Relaxed crystal structures

Ca2Pd8B2H (Cmmm), relaxed in r2SCAN+rVV10:
{"group": "Cmmm", "cell": {"a": 5.399, "b": 9.577, "c": 7.484}, "sites": [["Ca", "2a", 0, 0, 0], ["Ca", "2d", 0, 0, 0.5], ["Pd", "4i", 0, 0.3214, 0], ["Pd", "4l", 0, 0.5, 0.3025], ["Pd", "8m", 0.25, 0.25, 0.308], ["B", "4j", 0, 0.3367, 0.5], ["H", "2b", 0.5, 0, 0]]}

CaPdH2 (P4/mmm), relaxed in r2SCAN+rVV10:
{"group": "P4/mmm", "cell": {"a": 3.686, "c": 3.485}, "sites": [["Ca", "1d", 0.5, 0.5, 0.5], ["Pd", "1a", 0, 0, 0], ["H", "2f", 0, 0.5, 0]]}

Pd2B (Pnnm), relaxed in r2SCAN+rVV10:
{"group": "Pnnm", "cell": {"a": 4.661, "b": 5.148, "c": 3.137}, "sites": [["B", "2a", 0, 0, 0], ["Pd", "4g", 0.2528, 0.3443, 0]]}

Ca2PdH4 (I4/mmm), relaxed in r2SCAN+rVV10:
{"group": "I4/mmm", "cell": {"a": 3.628, "c": 13.021}, "sites": [["Ca", "4e", 0, 0, 0.3634], ["Pd", "2a", 0, 0, 0], ["H", "4c", 0, 0.5, 0], ["H", "4e", 0, 0, 0.1805]]}

Ca2PdH4 (I4/mmm), relaxed in r2SCAN+rVV10:
{"group": "I4/mmm", "cell": {"a": 3.744, "c": 12.155}, "sites": [["Ca", "4e", 0, 0, 0.355], ["Pd", "2a", 0, 0, 0], ["H", "4c", 0, 0.5, 0], ["H", "4d", 0, 0.5, 0.25]]}

PdH (P63/mmc), relaxed in r2SCAN+rVV10:
{"group": "P6_3/mmc", "cell": {"a": 2.87, "c": 4.771}, "sites": [["Pd", "2c", "1/3", "2/3", 0.25], ["H", "2a", 0, 0, 0]]}

Pd3H4 (R-3m), relaxed in r2SCAN+rVV10:
{"group": "R-3m", "cell": {"a": 2.961, "c": 23.649}, "sites": [["Pd", "3a", 0, 0, 0], ["Pd", "6c", 0, 0, 0.442], ["H", "6c", 0, 0, 0.3663], ["H", "6c", 0, 0, 0.2071]]}

Ca3Pd2H7 (I4/mmm), relaxed in r2SCAN+rVV10:
{"group": "I4/mmm", "cell": {"a": 3.644, "c": 20.578}, "sites": [["Ca", "2b", 0, 0, 0.5], ["Ca", "4e", 0, 0, 0.3136], ["Pd", "4e", 0, 0, 0.089], ["H", "2a", 0, 0, 0], ["H", "8g", 0, 0.5, 0.099], ["H", "4d", 0, 0.5, 0.25]]}

Ca2Pd2H5 (P4/mmm), relaxed in r2SCAN+rVV10:
{"group": "P4/mmm", "cell": {"a": 3.63, "c": 7.516}, "sites": [["Ca", "1c", 0.5, 0.5, 0], ["Ca", "1d", 0.5, 0.5, 0.5], ["Pd", "2g", 0, 0, 0.247], ["H", "1a", 0, 0, 0], ["H", "4i", 0, 0.5, 0.2667]]}

Ca4Pd3H9 (Immm), relaxed in r2SCAN+rVV10:
{"group": "Immm", "cell": {"a": 3.657, "b": 3.684, "c": 27.402}, "sites": [["Ca", "4i", 0, 0, 0.4327], ["Ca", "4i", 0, 0, 0.2972], ["Pd", "2a", 0, 0, 0], ["Pd", "4i", 0, 0, 0.1321], ["H", "2d", 0.5, 0, 0.5], ["H", "4i", 0, 0, 0.0635], ["H", "4j", 0.5, 0, 0.1372], ["H", "4j", 0.5, 0, 0.3638], ["H", "4j", 0.5, 0, 0.2499]]}

Ca3Pd2H7 (Immm), relaxed in r2SCAN+rVV10:
{"group": "Immm", "cell": {"a": 3.542, "b": 3.695, "c": 20.715}, "sites": [["Ca", "2c", 0.5, 0.5, 0], ["Ca", "4i", 0, 0, 0.313], ["Pd", "4i", 0, 0, 0.0858], ["H", "2a", 0, 0, 0], ["H", "4i", 0, 0, 0.1674], ["H", "4j", 0.5, 0, 0.415], ["H", "4j", 0.5, 0, 0.2494]]}

Ca3Pd2H7 (I4/mmm), relaxed in PBEsol:
{"group": "I4/mmm", "cell": {"a": 3.628, "c": 20.523}, "sites": [["Ca", "2b", 0, 0, 0.5], ["Ca", "4e", 0, 0, 0.3133], ["Pd", "4e", 0, 0, 0.0887], ["H", "2a", 0, 0, 0], ["H", "8g", 0, 0.5, 0.0989], ["H", "4d", 0, 0.5, 0.25]]}

Ca2PdH5 (Immm), relaxed in r2SCAN+rVV10:
{"group": "Immm", "cell": {"a": 3.552, "b": 3.613, "c": 13.565}, "sites": [["Ca", "4i", 0, 0, 0.3487], ["Pd", "2a", 0, 0, 0], ["H", "2d", 0.5, 0, 0.5], ["H", "4i", 0, 0, 0.1225], ["H", "4j", 0.5, 0, 0.25]]}

Ca2PdH5 (Cmmm), relaxed in r2SCAN+rVV10:
{"group": "Cmmm", "cell": {"a": 5.259, "b": 12.471, "c": 5.289}, "sites": [["Ca", "4i", 0, 0.3545, 0], ["Ca", "4j", 0, 0.153, 0.5], ["Pd", "2a", 0, 0, 0], ["Pd", "2c", 0.5, 0, 0.5], ["H", "8o", 0.2361, 0, 0.2372], ["H", "4j", 0, 0.3651, 0.5], ["H", "8m", 0.25, 0.25, 0.2363]]}

Ca2PdH5 (I4mm), relaxed in r2SCAN+rVV10:
{"group": "I4mm", "cell": {"a": 3.548, "c": 13.945}, "sites": [["Ca", "2a", 0, 0, 0.35], ["Ca", "2a", 0, 0, 0.6586], ["Pd", "2a", 0, 0, 0.0046], ["H", "2a", 0, 0, 0.1337], ["H", "4b", 0, 0.5, 0.9819], ["H", "4b", 0, 0.5, 0.2595]]}
